Relaxed point defects in TeO2 (P41212)

Each is one defect in a periodic cell, named by the atoms that it adds and removes. Nearby atoms may have rearranged, and its site needn't be the most stable one. Unless it was free, the lattice is the bulk crystal's, which may come from another functional.

One O vacancy (O31Te16, charge +2), loosely relaxed in r2SCAN:
47
Lattice="-9.691 0 0 0 -9.691 0 -4.8455 -4.8455 7.7013" pbc="T T T"
Te -4.687 -9.528 0.001
Te -9.538 -4.695 0.02
Te -4.7 -4.728 0.024
O -3.092 -6.023 0.5
O -3.085 -1.167 0.491
O -8.033 -6.132 0.589
O -8.09 -0.962 0.618
O -4.177 -8.402 1.434
O -9.01 -3.555 1.42
O -4.148 -3.623 1.431
Te -2.534 -2.257 1.929
Te -7.458 -2.187 1.917
Te -2.599 -7.106 1.961
Te -7.269 -7.023 2.052
O -10.951 -10.34 2.398
O -6.129 -10.325 2.47
O -10.989 -5.507 2.452
O -6.131 -5.5 2.516
O -3.688 -11.446 3.34
O -8.584 -6.691 3.333
O -8.535 -11.451 3.414
O -3.747 -6.541 3.372
Te -9.856 -9.857 3.839
Te -4.875 -4.839 3.835
Te -4.958 -9.849 3.859
Te -9.854 -4.978 3.858
O -11.446 -8.55 4.347
O -11.401 -3.649 4.341
O -6.541 -3.643 4.312
O -6.539 -8.427 4.36
O -10.378 -10.936 5.296
O -5.521 -10.934 5.296
O -10.372 -6.111 5.269
O -5.455 -5.884 5.394
Te -7.111 -12.261 5.753
Te -11.927 -12.23 5.771
Te -7.262 -7.523 5.83
Te -11.925 -7.444 5.787
O -13.282 -4.289 6.118
O -8.383 -9.095 6.271
O -13.201 -9.047 6.345
O -8.411 -4.151 6.274
O -5.932 -12.976 7.107
O -10.86 -12.813 7.198
O -10.758 -7.959 7.175
O -5.99 -7.92 7.169
Te -4.918 -5.032 7.185

One O vacancy (O31Te16, charge +1, atomic moments summing to 0.7 μB), loosely relaxed in r2SCAN:
47
Lattice="-9.691 0 0 0 -9.691 0 -4.8455 -4.8455 7.7013" pbc="T T T"
Te -9.474 -9.454 0.007
O -3.097 -6.017 0.48
O -7.963 -1.155 0.512
O -3.089 -1.149 0.496
O -8.035 -6.15 0.552
O -4.183 -8.406 1.403
O -8.979 -3.608 1.419
O -4.127 -3.59 1.41
Te -2.59 -7.124 1.921
Te -7.409 -2.278 1.937
Te -2.556 -2.27 1.918
Te -7.289 -7.036 2.029
O -10.958 -10.329 2.44
O -6.137 -10.343 2.441
O -11.005 -5.498 2.439
O -6.15 -5.526 2.477
O -8.544 -11.457 3.346
O -3.702 -11.448 3.326
O -8.616 -6.692 3.299
O -3.735 -6.601 3.329
Te -4.979 -9.84 3.837
Te -9.87 -4.982 3.844
Te -9.842 -9.827 3.864
Te -4.946 -4.974 3.917
O -6.566 -8.459 4.329
O -11.418 -3.648 4.324
O -11.42 -8.55 4.384
O -6.568 -3.696 4.358
O -10.346 -10.953 5.287
O -5.533 -10.935 5.263
O -10.395 -6.087 5.269
O -5.491 -6.096 5.302
Te -7.136 -12.257 5.758
Te -11.954 -12.239 5.757
Te -11.966 -7.428 5.798
Te -7.124 -7.403 5.786
O -13.308 -4.211 6.153
O -13.216 -9.048 6.324
O -8.407 -9.009 6.254
O -8.429 -4.146 6.273
O -10.888 -12.84 7.18
O -6.005 -12.828 7.173
O -5.994 -7.968 7.186
O -10.811 -7.933 7.198
Te -9.538 -14.402 7.69
Te -14.403 -9.543 7.699
Te -9.525 -9.533 7.685

One Te vacancy (O32Te15, charge -4), loosely relaxed in r2SCAN:
47
Lattice="-9.691 0 0 0 -9.691 0 -4.8455 -4.8455 7.7013" pbc="T T T"
Te -9.538 -4.776 0.01
O -7.803 -1.308 0.379
O -3.089 -5.952 0.527
O -3.077 -1.085 0.527
O -8.14 -6.136 0.562
O -4.197 -8.365 1.354
O -8.972 -3.659 1.416
O -4.098 -3.523 1.365
Te -2.501 -7.174 1.846
O -9.116 -8.45 1.868
Te -7.41 -2.292 1.863
Te -2.498 -2.187 1.929
Te -7.66 -7.352 1.988
O -6.115 -10.307 2.448
O -10.78 -5.595 2.385
O -6.055 -5.461 2.38
O -11.13 -10.283 2.608
O -8.622 -11.428 3.208
O -3.76 -11.469 3.29
O -3.57 -6.557 3.267
O -8.378 -6.473 3.557
Te -4.974 -9.817 3.848
Te -4.957 -4.966 3.808
Te -9.778 -4.932 3.847
Te -9.813 -9.799 3.889
O -11.316 -3.527 4.141
O -6.623 -8.602 4.407
O -11.402 -8.409 4.431
O -6.584 -3.771 4.488
O -5.441 -6.28 5.092
O -5.462 -10.957 5.25
O -10.312 -10.894 5.318
O -10.441 -5.93 5.312
Te -12.197 -12.505 5.71
Te -7.141 -12.25 5.832
Te -7.035 -7.343 5.769
O -13.29 -4.276 5.827
Te -12.019 -7.342 5.856
O -13.208 -9.042 6.344
O -8.368 -8.947 6.332
O -8.504 -4.124 6.283
O -10.98 -12.981 7.136
O -10.793 -7.931 7.169
O -5.932 -7.921 7.17
O -6.153 -12.646 7.315
Te -9.623 -14.385 7.686
Te -9.522 -9.522 7.699

One Te vacancy (O32Te15, charge -3, atomic moments summing to 0.8 μB), loosely relaxed in r2SCAN:
47
Lattice="-9.691 0 0 0 -9.691 0 -4.8455 -4.8455 7.7013" pbc="T T T"
Te -9.515 -4.789 0.025
O -7.798 -1.293 0.331
O -3.076 -5.93 0.509
O -3.131 -1.11 0.51
O -8.247 -6.278 0.71
O -4.225 -8.327 1.311
O -8.938 -3.673 1.43
O -4.127 -3.547 1.355
Te -2.531 -7.171 1.826
Te -7.41 -2.251 1.832
Te -2.529 -2.207 1.9
O -9.091 -8.59 2.227
Te -7.536 -7.283 2.165
O -6.106 -10.298 2.44
O -10.788 -5.599 2.399
O -11.147 -10.256 2.505
O -6.141 -5.633 2.463
O -8.629 -11.344 3.17
O -3.752 -11.48 3.296
O -3.591 -6.571 3.271
O -8.389 -6.493 3.672
Te -9.837 -9.76 3.751
Te -4.958 -9.827 3.843
Te -4.972 -4.988 3.844
Te -9.81 -4.906 3.852
O -11.317 -3.489 4.111
O -6.576 -8.523 4.378
O -11.313 -8.361 4.354
O -6.577 -3.783 4.478
O -10.334 -10.81 5.233
O -5.393 -6.24 5.188
O -5.483 -10.937 5.251
O -10.505 -5.88 5.324
Te -12.218 -12.479 5.666
O -3.654 -4.244 5.712
Te -7.138 -12.281 5.845
Te -11.986 -7.357 5.829
Te -7.002 -7.322 5.797
O -8.344 -8.955 6.278
O -8.522 -4.14 6.258
O -13.105 -9.114 6.402
O -11.002 -12.974 7.072
O -10.736 -7.895 7.13
O -5.898 -7.974 7.17
O -6.158 -12.68 7.325
Te -9.501 -9.514 7.64
Te -9.65 -14.378 7.663

One interstitial O atom (O33Te16, charge -2), loosely relaxed in r2SCAN:
49
Lattice="-9.691 0 0 0 -9.691 0 -4.8455 -4.8455 7.7013" pbc="T T T"
O -7.86 -6.071 0.256
O -3.114 -6.092 0.446
O -7.902 -1.346 0.38
O -3.062 -1.179 0.457
O -8.757 -8.626 1.314
O -4.065 -3.584 1.284
O -4.097 -8.504 1.372
O -8.866 -3.76 1.428
Te -2.588 -7.1 1.946
Te -7.363 -6.93 1.909
O -5.931 -5.381 1.855
Te -7.347 -2.313 1.904
Te -2.562 -2.336 1.865
O -6.125 -10.36 2.45
O -10.997 -10.311 2.406
O -1.667 -5.33 2.545
O -9.126 -6.558 2.623
O -8.581 -11.438 3.204
O -3.721 -11.525 3.255
O -3.887 -6.771 3.28
Te -5.249 -5.19 3.745
Te -9.877 -5.014 3.699
Te -9.812 -9.791 3.755
Te -4.923 -9.849 3.821
O -6.979 -6.082 3.837
O -11.431 -8.499 4.307
O -6.58 -3.526 4.283
O -11.328 -3.617 4.369
O -6.421 -8.603 4.463
O -10.314 -10.89 5.187
O -10.28 -6.135 5.166
O -5.382 -10.968 5.273
O -5.233 -6.186 5.518
Te -11.933 -7.376 5.733
Te -11.929 -12.252 5.782
Te -7.051 -12.203 5.775
Te -6.911 -7.349 5.801
O -13.247 -8.966 6.226
O -8.305 -9 6.232
O -13.112 -4.194 6.246
O -8.314 -4.145 6.248
O -10.717 -12.757 7.143
O -5.901 -12.822 7.129
O -10.789 -7.934 7.116
O -5.909 -8.025 7.305
Te -14.286 -14.464 7.619
Te -9.477 -14.394 7.616
Te -14.321 -9.611 7.646
Te -9.493 -9.564 7.575

One interstitial O atom (O33Te16, charge -1, atomic moments summing to 0.8 μB), loosely relaxed in r2SCAN:
49
Lattice="-9.691 0 0 0 -9.691 0 -4.8455 -4.8455 7.7013" pbc="T T T"
Te -4.604 -4.661 0.034
O -8.005 -6.084 0.353
O -7.92 -1.36 0.382
O -2.974 -1.1 0.437
O -3.121 -6.033 0.468
O -8.766 -8.645 1.26
O -3.992 -3.455 1.329
O -4.119 -8.473 1.355
O -8.953 -3.738 1.444
O -5.671 -5.335 1.569
Te -7.511 -7.125 1.863
Te -2.599 -7.142 1.931
Te -7.392 -2.327 1.921
Te -2.455 -2.223 1.873
O -6.118 -10.386 2.434
O -10.939 -10.243 2.423
O -11.298 -5.423 2.558
O -9.111 -6.791 2.865
O -8.579 -11.438 3.255
O -3.627 -11.423 3.268
O -3.867 -6.777 3.286
O -6.874 -5.987 3.523
Te -5.167 -5.163 3.667
Te -9.795 -9.788 3.842
Te -4.927 -9.838 3.8
Te -9.854 -5.099 3.753
O -6.531 -3.543 4.28
O -6.489 -8.584 4.424
O -11.433 -8.531 4.359
O -11.281 -3.628 4.353
O -5.388 -10.954 5.252
O -10.315 -10.898 5.266
O -10.321 -6.157 5.257
O -5.279 -6.12 5.438
Te -7.038 -12.213 5.749
Te -6.94 -7.318 5.743
Te -11.919 -12.277 5.76
Te -11.957 -7.443 5.803
O -13.285 -8.997 6.247
O -13.151 -4.225 6.18
O -8.353 -4.123 6.206
O -8.368 -8.907 6.284
O -5.907 -12.834 7.131
O -10.786 -12.805 7.175
O -10.862 -8.06 7.228
O -5.947 -7.941 7.249
Te -14.32 -4.797 7.547
Te -9.463 -14.395 7.606
Te -14.397 -9.578 7.659

One interstitial Te atom (O32Te17, charge +6), loosely relaxed in r2SCAN:
49
Lattice="-9.691 0 0 0 -9.691 0 -4.8455 -4.8455 7.7013" pbc="T T T"
O -3.154 -0.994 0.648
O -7.261 -6.796 0.751
Te -5.315 -6.789 0.815
O -3.51 -6.178 0.801
O -8.029 -0.738 0.87
O -9.465 -8.15 1.296
O -8.973 -3.53 1.291
O -4.66 -8.468 1.381
O -4.348 -3.374 1.354
Te -7.454 -2.189 1.934
Te -2.562 -2.255 1.982
Te -2.246 -7.222 2.245
Te -7.856 -7.895 2.303
O -10.993 -10.409 2.427
O -10.899 -5.612 2.4
O -5.806 -5.913 2.492
O -6.128 -10.466 2.583
O -8.613 -11.561 3.456
O -3.628 -11.534 3.499
O -8.548 -6.644 3.505
O -3.471 -6.612 3.568
Te -9.794 -9.958 3.807
Te -4.847 -4.887 3.836
Te -4.947 -9.896 3.907
Te -9.781 -4.922 3.865
O -11.354 -8.222 4.126
O -6.52 -3.751 4.156
O -11.341 -3.517 4.24
O -6.465 -8.461 4.405
O -5.56 -10.984 5.331
O -10.576 -10.641 5.331
O -5.369 -6 5.274
O -10.544 -5.909 5.272
Te -12.189 -7.197 5.535
Te -7.094 -12.333 5.613
Te -12.049 -12.183 5.645
Te -7.01 -7.212 5.673
O -13.277 -8.957 6.101
O -8.449 -8.805 6.141
O -8.4 -4.462 6.12
O -13.174 -4.128 6.297
O -10.446 -12.647 6.844
O -6.077 -12.909 7.055
O -11.014 -7.753 7.055
O -6.009 -7.884 7.177
Te -4.77 -9.336 7.537
Te -9.703 -9.033 7.463
Te -9.55 -5.003 7.497
Te -4.796 -14.378 7.575

One interstitial Te atom (O32Te17, charge +4), loosely relaxed in r2SCAN:
49
Lattice="-9.691 0 0 0 -9.691 0 -4.8455 -4.8455 7.7013" pbc="T T T"
O -3.101 -6.112 0.455
O -3.092 -1.369 0.451
Te -7.39 -9.41 0.595
O -7.983 -6.085 0.622
O -7.993 -1.544 0.555
O -9.072 -8.889 1.321
O -4.118 -8.565 1.444
O -4.161 -3.755 1.489
O -9.062 -3.73 1.509
Te -2.608 -7.057 2.002
Te -2.575 -2.366 2.029
Te -7.484 -2.638 2.128
Te -7.339 -6.808 2.228
O -11.141 -10.376 2.442
O -6.342 -10.414 2.503
O -11.155 -5.438 2.523
O -6.223 -5.263 2.565
O -3.871 -11.454 3.262
O -3.94 -6.522 3.277
O -8.687 -11.567 3.362
O -8.701 -6.493 3.447
Te -9.86 -9.786 3.665
Te -5.037 -9.782 3.733
Te -4.823 -4.769 3.786
Te -9.989 -4.873 3.899
O -11.602 -3.457 4.213
O -6.55 -3.371 4.212
O -11.377 -8.419 4.258
O -6.559 -8.307 4.253
O -10.391 -10.782 5.227
O -5.637 -10.711 5.276
O -10.521 -5.904 5.366
O -5.525 -5.639 5.365
Te -11.879 -11.953 5.659
Te -7.132 -12.035 5.677
Te -11.92 -7.491 5.808
Te -7.211 -7.567 5.855
O -8.257 -9.164 6.301
O -13.055 -9.158 6.376
O -7.976 -4.228 6.381
O -13.242 -4.461 6.593
O -10.78 -12.805 6.888
O -5.747 -12.673 6.902
O -10.607 -7.961 7.086
O -5.815 -7.95 7.059
Te -5.368 -4.821 7.229
Te -9.23 -4.815 7.638
Te -14.354 -9.618 7.665
Te -9.524 -9.615 7.684

One interstitial Te atom (O32Te17, charge +3, atomic moments summing to 0.7 μB), loosely relaxed in r2SCAN:
49
Lattice="-9.691 0 0 0 -9.691 0 -4.8455 -4.8455 7.7013" pbc="T T T"
Te -0.379 -9.523 0.03
Te -7.064 -9.364 0.398
O -2.855 -1.368 0.443
O -3.142 -6.041 0.468
O -7.965 -6.073 0.561
O -8.2 -1.366 0.674
O -4.039 -8.611 1.257
O -9.245 -8.668 1.501
O -9.083 -3.727 1.48
O -4.152 -3.62 1.451
Te -2.614 -7.071 1.952
Te -7.538 -2.556 2.073
Te -2.527 -2.463 2.052
Te -7.416 -6.861 2.167
O -6.262 -10.464 2.47
O -11.035 -10.424 2.461
O -11.213 -5.424 2.528
O -6.251 -5.322 2.524
O -3.967 -6.67 3.214
O -3.763 -11.431 3.271
O -8.644 -11.592 3.441
O -8.764 -6.471 3.412
Te -9.823 -9.758 3.719
Te -5.03 -9.809 3.743
Te -9.999 -4.879 3.871
Te -4.928 -4.942 3.874
O -11.645 -3.439 4.197
O -11.357 -8.413 4.265
O -6.576 -8.418 4.252
O -6.432 -3.437 4.253
O -10.444 -10.786 5.248
O -5.537 -10.784 5.283
O -10.571 -5.886 5.342
O -5.553 -5.918 5.335
Te -11.975 -11.911 5.607
Te -7.099 -12.123 5.688
Te -11.96 -7.458 5.785
Te -7.094 -7.48 5.797
O -8.06 -4.253 6.142
O -13.089 -9.14 6.334
O -8.315 -9.057 6.29
O -13.29 -4.314 6.684
O -10.878 -12.83 6.832
O -5.908 -12.654 7.124
O -5.818 -7.995 7.074
O -10.716 -7.878 7.135
Te -9.062 -4.984 7.545
Te -14.376 -9.618 7.636
Te -9.509 -9.54 7.679

O in place of one Te atom (O33Te15, charge +2, atomic moments summing to 1.7 μB), loosely relaxed in r2SCAN:
48
Lattice="-9.691 0 0 0 -9.691 0 -4.8455 -4.8455 7.7013" pbc="T T T"
Te -9.46 -4.736 0.044
O -7.783 -1.386 0.159
O -2.958 -6.107 0.38
O -3.201 -1.259 0.447
O -8.43 -6.375 0.802
O -4.109 -8.431 1.406
O -4.01 -3.779 1.374
O -8.972 -3.616 1.47
Te -7.41 -2.209 1.773
Te -2.517 -7.163 1.891
Te -2.623 -2.329 1.873
O -6.15 -10.268 2.277
Te -7.531 -7.236 2.291
O -6.131 -5.727 2.385
O -1.587 -10.282 2.494
O -9.079 -8.633 2.46
O -10.912 -5.538 2.482
O -3.884 -11.542 3.225
O -8.62 -11.212 3.19
O -3.658 -6.603 3.289
Te -9.922 -9.813 3.635
Te -4.967 -9.897 3.701
O -8.405 -6.377 3.725
Te -4.976 -5.102 3.756
Te -9.899 -4.897 3.918
O -6.666 -8.34 4.113
O -6.631 -3.726 4.306
O -11.593 -3.599 4.34
O -11.003 -8.467 4.478
O -10.229 -10.973 5.171
O -5.632 -10.875 5.152
O -5.473 -6.19 5.204
O -10.494 -5.904 5.416
Te -7.187 -12.265 5.638
Te -11.833 -12.038 5.717
Te -7.053 -7.36 5.724
Te -11.847 -7.395 5.975
O -8.348 -9.078 6.089
O -4.157 -3.897 6.116
O -8.345 -4.157 6.303
O -12.917 -9.209 6.532
O -5.875 -8.138 7.023
O -10.861 -12.765 7.107
O -4.906 -13.699 7.159
O -5.964 -12.696 7.222
O -10.577 -7.9 7.259
Te -9.409 -9.611 7.564
Te -9.519 -14.39 7.684

O in place of one Te atom (O33Te15, charge -2), loosely relaxed in r2SCAN:
48
Lattice="-9.691 0 0 0 -9.691 0 -4.8455 -4.8455 7.7013" pbc="T T T"
Te -4.759 -4.593 0.004
O -8.103 -6.151 0.488
O -3.199 -5.867 0.545
O -7.797 -1.009 0.55
O -3.098 -1.024 0.558
O -8.989 -9.753 0.693
O -4.289 -8.288 1.31
O -8.94 -3.572 1.329
O -4.216 -3.425 1.358
O -8.864 -8.888 1.758
Te -2.579 -7.123 1.814
Te -7.267 -7.054 1.939
Te -2.528 -2.2 1.911
Te -7.397 -2.301 1.975
O -10.823 -5.563 2.305
O -6.21 -5.489 2.389
O -6.107 -10.416 2.532
O -11.116 -10.338 2.606
O -8.616 -11.516 3.3
O -8.511 -6.719 3.338
O -3.583 -6.518 3.317
O -3.715 -11.515 3.352
Te -9.771 -5.005 3.759
Te -9.854 -9.86 3.918
Te -4.956 -9.852 3.902
Te -4.844 -4.884 3.987
O -11.235 -3.553 4.078
O -6.58 -8.592 4.402
O -11.408 -8.463 4.402
O -6.541 -3.706 4.53
O -5.44 -6.228 5.157
O -10.426 -6.019 5.21
O -10.422 -10.974 5.324
O -5.454 -10.944 5.334
O -3.62 -4.347 5.543
Te -12.136 -12.474 5.585
Te -12.035 -7.326 5.744
Te -7.061 -7.348 5.74
Te -7.171 -12.218 5.878
O -13.265 -9.007 6.25
O -8.498 -8.872 6.293
O -8.514 -4.11 6.262
O -11.089 -13.088 7.044
O -6.013 -7.952 7.169
O -10.951 -7.804 7.222
O -6.229 -12.581 7.408
Te -9.608 -14.393 7.675
Te -14.384 -9.579 7.66

O in place of one Te atom (O33Te15, charge -4), loosely relaxed in r2SCAN:
48
Lattice="-9.691 0 0 0 -9.691 0 -4.8455 -4.8455 7.7013" pbc="T T T"
Te -4.811 -9.526 0.033
Te -4.751 -4.671 0.042
O -7.811 -1.303 0.345
O -3.11 -1.089 0.517
O -3.234 -5.959 0.637
O -8.226 -6.271 0.7
O -8.975 -3.691 1.402
O -4.163 -3.472 1.378
O -4.204 -8.432 1.456
Te -7.416 -2.31 1.806
Te -2.565 -7.174 1.925
Te -2.53 -2.184 1.92
O -9.107 -8.555 2.166
Te -7.508 -7.251 2.156
O -6.086 -10.349 2.424
O -10.827 -5.564 2.442
O -11.083 -10.259 2.518
O -6.232 -5.579 2.496
O -8.6 -11.391 3.147
O -3.702 -11.411 3.333
O -3.602 -6.622 3.37
Te -9.726 -9.661 3.674
O -8.428 -6.564 3.682
Te -9.758 -4.897 3.839
Te -5.016 -9.833 3.873
Te -5.084 -4.937 4.001
O -11.089 -3.358 4.104
O -11.306 -8.311 4.314
O -6.738 -8.693 4.429
O -6.716 -3.808 4.501
O -5.574 -6.422 5.071
O -5.543 -11.013 5.223
O -10.462 -5.873 5.32
O -10.528 -10.885 5.465
Te -11.88 -12.256 5.695
O -12.693 -4.559 5.665
Te -7.128 -7.441 5.818
Te -11.969 -7.275 5.765
Te -7.224 -12.231 5.856
O -4.427 -4.228 5.89
O -8.554 -4.114 6.315
O -13.185 -9.146 6.365
O -8.39 -9.081 6.38
O -10.755 -7.884 7.083
O -5.976 -8.028 7.185
O -10.905 -12.84 7.266
O -6.261 -12.584 7.348
Te -14.391 -9.667 7.7

O in place of one Te atom (O33Te15, charge -6), loosely relaxed in r2SCAN:
48
Lattice="-9.691 0 0 0 -9.691 0 -4.8455 -4.8455 7.7013" pbc="T T T"
O -7.998 -8.164 0.041
Te -9.672 -4.699 0.062
O -7.826 -1.397 0.375
O -3.072 -5.969 0.484
O -3.093 -1.136 0.658
O -8.241 -5.742 0.973
O -4.207 -8.375 1.23
O -4.083 -3.592 1.379
O -9.288 -3.435 1.43
Te -7.952 -7.44 1.846
Te -2.442 -7.22 1.757
Te -7.531 -2.384 1.905
O -9.639 -8.175 2.038
Te -2.496 -2.252 2.064
O -5.906 -5.547 2.254
O -6.137 -10.425 2.417
O -10.839 -5.617 2.365
O -11.209 -10.307 2.733
O -3.557 -6.617 3.214
O -3.834 -11.536 3.343
O -8.599 -11.373 3.26
O -8.431 -6.454 3.659
Te -4.836 -5.089 3.68
Te -5.059 -9.9 3.848
Te -9.829 -4.962 3.858
Te -9.955 -9.659 4.02
O -11.354 -3.561 4.032
O -6.688 -8.664 4.37
O -6.528 -3.739 4.432
O -11.474 -8.378 4.475
O -5.47 -6.344 4.975
O -5.586 -10.967 5.284
O -10.474 -5.984 5.345
O -10.415 -10.714 5.456
Te -7.093 -7.331 5.654
O -13.025 -4.799 5.657
Te -7.216 -12.379 5.811
Te -12.279 -12.812 5.888
Te -12.083 -7.283 5.958
O -8.426 -8.922 6.329
O -8.233 -4.462 6.295
O -13.241 -9.044 6.459
O -10.514 -13.084 6.624
O -5.977 -7.909 7.065
O -10.815 -7.935 7.207
O -6.185 -12.664 7.31
Te -9.54 -4.814 7.632
Te -9.555 -9.554 7.697

O in place of one Te atom (O33Te15, charge +1, atomic moments summing to 0.9 μB), loosely relaxed in r2SCAN:
48
Lattice="-9.691 0 0 0 -9.691 0 -4.8455 -4.8455 7.7013" pbc="T T T"
Te -9.532 -4.716 0.032
O -7.795 -1.381 0.179
O -2.966 -6.129 0.391
O -3.225 -1.258 0.452
O -8.308 -6.303 0.72
O -4.131 -8.434 1.41
O -4.014 -3.789 1.362
O -8.971 -3.625 1.471
Te -7.433 -2.23 1.779
Te -2.525 -7.178 1.9
Te -2.634 -2.338 1.883
Te -7.452 -7.167 2.147
O -6.162 -10.272 2.316
O -6.092 -5.622 2.323
O -1.604 -10.291 2.488
O -9.108 -8.617 2.483
O -10.891 -5.583 2.481
O -3.887 -11.569 3.222
O -8.644 -11.223 3.187
O -3.669 -6.593 3.282
Te -9.935 -9.806 3.616
O -8.345 -6.343 3.601
Te -5.011 -9.866 3.747
Te -4.965 -5.059 3.74
Te -9.838 -4.955 3.901
O -6.543 -8.455 4.256
O -6.646 -3.723 4.315
O -11.585 -3.628 4.353
O -11.063 -8.495 4.481
O -10.236 -10.967 5.161
O -5.599 -10.937 5.181
O -5.485 -6.148 5.168
O -10.402 -5.969 5.393
Te -7.178 -12.252 5.648
Te -11.835 -12.046 5.691
Te -7.023 -7.368 5.737
Te -11.877 -7.417 5.973
O -8.356 -9.1 6.119
O -4.163 -3.92 6.15
O -8.349 -4.142 6.323
O -13 -9.131 6.49
O -10.884 -12.761 7.108
O -5.897 -7.985 7.114
O -4.907 -13.712 7.193
O -5.975 -12.713 7.252
O -10.623 -7.938 7.265
Te -9.427 -9.631 7.568
Te -9.523 -14.406 7.69

O in place of one Te atom (O33Te15, charge -1, atomic moments summing to 0.9 μB), loosely relaxed in r2SCAN:
48
Lattice="-9.691 0 0 0 -9.691 0 -4.8455 -4.8455 7.7013" pbc="T T T"
O -7.854 -1.238 0.429
O -9.002 -9.947 0.522
O -8.097 -6.142 0.458
O -3.139 -5.831 0.54
O -3.046 -0.975 0.567
O -4.306 -8.236 1.297
O -4.202 -3.38 1.324
O -8.922 -3.614 1.367
O -8.866 -9.137 1.485
Te -2.574 -7.082 1.841
Te -2.527 -2.189 1.914
Te -7.242 -6.934 1.961
Te -7.369 -2.388 2.034
O -10.866 -5.522 2.342
O -6.221 -5.428 2.388
O -6.155 -10.408 2.505
O -11.053 -10.359 2.605
O -8.587 -11.539 3.309
O -3.723 -11.476 3.344
O -8.558 -6.699 3.297
O -3.594 -6.513 3.337
Te -9.804 -4.977 3.801
Te -4.976 -9.836 3.871
Te -9.885 -9.836 3.984
Te -4.817 -4.835 4.062
O -11.274 -3.553 4.153
O -11.4 -8.498 4.399
O -6.569 -8.52 4.372
O -6.511 -3.685 4.528
O -5.436 -6.176 5.204
O -10.437 -6.035 5.223
O -5.461 -10.911 5.318
O -10.368 -10.918 5.401
Te -12.146 -12.452 5.649
O -3.677 -4.299 5.625
Te -12.043 -7.358 5.753
Te -7.05 -7.324 5.751
Te -7.151 -12.217 5.904
O -13.272 -9.005 6.249
O -8.553 -4.077 6.246
O -8.491 -8.867 6.253
O -11.16 -13.135 7.094
O -6.005 -7.929 7.186
O -10.953 -7.841 7.212
O -6.187 -12.636 7.394
Te -9.569 -14.392 7.698
Te -14.394 -9.57 7.663
Te -9.564 -9.431 7.694

O in place of one Te atom (O33Te15, charge -3, atomic moments summing to 0.9 μB), loosely relaxed in r2SCAN:
48
Lattice="-9.691 0 0 0 -9.691 0 -4.8455 -4.8455 7.7013" pbc="T T T"
Te -4.753 -9.535 0.005
Te -9.581 -4.809 0.009
Te -4.691 -4.696 0.045
O -7.862 -1.375 0.373
O -3.152 -1.168 0.517
O -8.26 -6.3 0.607
O -3.157 -6.002 0.57
O -4.135 -8.466 1.443
O -8.967 -3.748 1.444
O -4.151 -3.568 1.454
Te -2.535 -7.186 1.908
Te -7.443 -2.331 1.855
O -9.163 -8.581 2.018
Te -2.546 -2.204 1.963
Te -7.683 -7.384 2.055
O -6.154 -10.325 2.438
O -10.868 -5.544 2.431
O -6.151 -5.545 2.379
O -11.114 -10.273 2.545
O -8.679 -11.416 3.171
O -3.755 -11.412 3.331
O -3.632 -6.58 3.308
O -8.467 -6.525 3.571
Te -9.752 -9.727 3.722
Te -5.084 -5.007 3.806
Te -5.046 -9.82 3.859
Te -9.812 -4.941 3.864
O -11.34 -3.483 4.222
O -6.717 -8.594 4.38
O -11.401 -8.406 4.385
O -6.641 -3.767 4.429
O -5.535 -6.301 5.109
O -10.355 -10.897 5.298
O -5.567 -10.937 5.263
O -10.5 -5.923 5.323
Te -7.175 -12.281 5.847
Te -11.804 -12.127 5.752
Te -12.015 -7.378 5.845
Te -7.095 -7.388 5.807
O -4.331 -3.908 5.805
O -12.819 -4.297 6.254
O -8.453 -4.232 6.284
O -13.152 -9.142 6.406
O -8.348 -9.017 6.399
O -10.763 -7.92 7.15
O -10.684 -12.707 7.2
O -5.917 -7.964 7.153
O -6.2 -12.669 7.333

Te in place of one O atom (O31Te17, charge +2), loosely relaxed in r2SCAN:
48
Lattice="-9.691 0 0 0 -9.691 0 -4.8455 -4.8455 7.7013" pbc="T T T"
O -3.064 -5.959 0.492
O -7.951 -1.195 0.461
O -3.028 -1.016 0.529
O -8.211 -6.518 0.917
O -4.294 -8.35 1.361
O -9.023 -3.622 1.394
O -4.037 -3.504 1.361
Te -9.415 -8.043 1.586
Te -7.438 -2.329 1.897
Te -2.495 -2.199 1.875
Te -2.724 -7.094 1.958
Te -6.882 -7.103 2.33
O -6.038 -5.309 2.329
O -10.839 -10.247 2.42
O -6.112 -10.408 2.458
O -10.917 -5.614 2.5
O -8.58 -11.521 3.323
O -3.601 -11.428 3.347
O -3.821 -6.456 3.355
O -8.106 -6.52 3.681
Te -4.929 -9.907 3.824
Te -4.947 -4.761 3.842
Te -9.878 -4.92 3.896
Te -9.79 -9.937 3.976
O -6.659 -3.584 4.183
O -6.523 -8.425 4.328
O -11.457 -3.698 4.3
O -11.354 -8.577 4.402
O -5.637 -5.926 5.168
O -10.44 -11.091 5.32
O -5.517 -10.941 5.274
O -10.346 -6.105 5.287
Te -7.186 -12.268 5.689
Te -7.214 -7.342 5.71
Te -12.023 -12.325 5.761
Te -11.907 -7.437 5.789
O -13.285 -4.428 6.004
O -8.387 -9.002 6.212
O -8.546 -4.123 6.199
O -13.117 -9.122 6.396
O -6.019 -13.037 6.927
O -5.931 -7.952 7.074
O -11.001 -12.926 7.212
O -10.759 -7.892 7.211
Te -4.773 -5.063 7.331
Te -4.802 -9.461 7.62
Te -9.595 -14.396 7.668
Te -9.492 -9.481 7.681
